Relaxed surfaces of Cs2HgTe8Hf8NiBe7 (P1)

Miller indices refer to the conventional cell with roughly a = 7.4 Å, b = 7.4 Å, c = 11.6 Å, alpha = 80.8°, beta = 90.0°, gamma = 90.0°. A slab's termination, or an adsorbate's site, needn't be the most stable one. Unless it was free, the lattice is the bulk crystal's, which may come from another functional.

A (01-1) slab (14 Be, 4 Cs, 16 Hf, 2 Hg, 2 Ni and 16 Te atoms), relaxed in r2SCAN+rVV10 with the first 23 atoms held:
54
Lattice="7.4323 0 0 -0.0078 14.6988 0 0 0 27.0985" pbc="T T F"
Te 1.862 8.989 11.757
Te 5.574 9.013 11.769
Hf 0.028 3.412 11.996
Hf 3.687 3.406 11.993
Cs 3.749 12.356 12.11
Hf 0.011 6.602 12.202
Hf 3.702 6.603 12.203
Te 1.857 0.977 12.429
Te 5.571 1.024 12.427
Be 5.572 4.796 13.121
Ni 1.856 4.844 13.158
Be 1.853 2.844 13.947
Be 5.578 2.872 13.94
Te 5.568 6.641 14.611
Te 1.85 6.764 14.728
Hf 0 1.066 14.864
Hf 3.715 1.076 14.868
Hg 3.719 9.955 14.93
Cs 7.421 10.03 14.963
Hf 0.011 4.275 15.08
Hf 3.703 4.266 15.073
Te 1.853 13.366 15.278
Te 5.565 13.379 15.324
Te 1.847 9.744 7.512
Te 5.584 9.737 7.513
Be 1.854 7.384 8.171
Be 5.577 7.371 8.186
Hg 3.721 12.399 8.464
Cs 0.019 14.573 9.081
Hf 3.722 5.671 9.222
Hf 7.424 5.674 9.223
Te 1.858 3.369 9.408
Hf -0.002 8.734 9.434
Hf 3.717 8.725 9.425
Te 5.572 3.366 9.472
Be 1.858 7.069 10.252
Be 5.572 7.074 10.289
Be 1.856 5.169 11.053
Be 5.575 5.162 11.091
Be 1.855 2.501 15.982
Be 5.575 2.508 15.986
Be 1.856 0.583 16.764
Be 5.573 0.597 16.811
Te 1.854 4.287 17.634
Te 5.569 4.27 17.65
Hf 3.719 13.589 17.639
Hf 7.414 13.605 17.653
Hf 0.02 1.976 17.837
Hf 3.69 1.972 17.833
Cs 3.548 7.853 18.076
Ni 1.871 0.101 18.858
Be 5.564 0.288 18.907
Te 1.846 11.915 19.006
Te 5.565 12.666 19.594

A (012) slab (21 Be, 6 Cs, 24 Hf, 3 Hg, 3 Ni and 24 Te atoms), relaxed in r2SCAN+rVV10 with the first 32 atoms held:
81
Lattice="7.4323 0 0 -0.0026 17.2657 0 0 0 30.8547" pbc="T T F"
Be 5.581 15.935 12.845
Be 1.857 15.941 12.874
Cs 3.759 8.338 13.086
Be 1.86 0.707 13.335
Be 5.583 0.72 13.322
Hf 0.019 2.64 13.944
Hf 3.709 2.641 13.942
Te 1.857 5.17 13.884
Te 5.576 5.049 14.002
Te 5.575 14.348 14.63
Te 1.861 14.348 14.677
Hf 0.004 16.784 14.687
Hf 3.718 16.789 14.677
Be 1.865 1.421 15.292
Be 5.58 1.452 15.294
Cs -0.002 11.094 15.526
Hg 3.729 11.059 15.599
Ni 1.864 3.524 15.739
Be 5.58 3.486 15.785
Hf 0.018 5.422 16.386
Hf 3.71 5.414 16.394
Te 1.871 7.849 16.436
Te 5.584 7.862 16.412
Hf 0.036 2.305 17.122
Hf 3.694 2.301 17.128
Te 1.865 17.101 17.101
Te 5.577 17.147 17.09
Be 5.586 4.226 17.741
Be 1.861 4.231 17.769
Cs 3.761 13.894 17.981
Be 1.862 6.263 18.231
Be 5.584 6.276 18.217
Cs 3.738 2.539 8.18
Te 5.571 9.972 8.316
Te 1.86 9.945 8.353
Be 1.858 12.422 8.469
Be 5.57 12.467 8.494
Te 1.842 16.636 8.743
Te 5.583 16.646 9.009
Hf 0.029 14.349 9.176
Hf 3.685 14.357 9.181
Hf 3.732 11.367 9.971
Hf 7.414 11.374 9.963
Be 1.859 13.137 10.484
Be 5.573 13.168 10.51
Cs 0.039 6.942 10.637
Ni 1.862 15.239 10.86
Be 5.572 15.189 10.921
Hg 3.741 5.185 11.013
Te 1.858 2.249 11.481
Te 5.59 2.291 11.487
Hf 0.01 17.11 11.501
Hf 3.714 17.109 11.522
Te 1.846 11.419 12.267
Te 5.579 11.503 12.282
Hf 0.026 14.022 12.284
Hf 3.694 14.017 12.294
Hf 0.031 8.171 18.819
Hf 3.699 8.17 18.816
Te 5.569 10.696 18.851
Te 1.84 10.835 18.851
Te 5.577 2.643 19.544
Te 1.868 2.658 19.605
Hf 3.731 5.066 19.573
Hf 7.43 5.062 19.572
Be 1.864 6.914 20.163
Be 5.579 6.974 20.15
Be 5.578 8.994 20.614
Cs 0.057 16.595 20.623
Ni 1.865 9.011 20.723
Hf 3.764 10.787 21.177
Hf 7.379 10.802 21.159
Hg 3.938 14.66 21.558
Hf 0.01 7.759 21.867
Hf 3.715 7.755 21.868
Te 1.862 5.462 22.105
Te 5.58 5.484 22.062
Be 5.582 9.623 22.631
Be 1.836 9.866 22.684
Te 1.848 12.275 22.789
Te 5.581 12.059 22.964
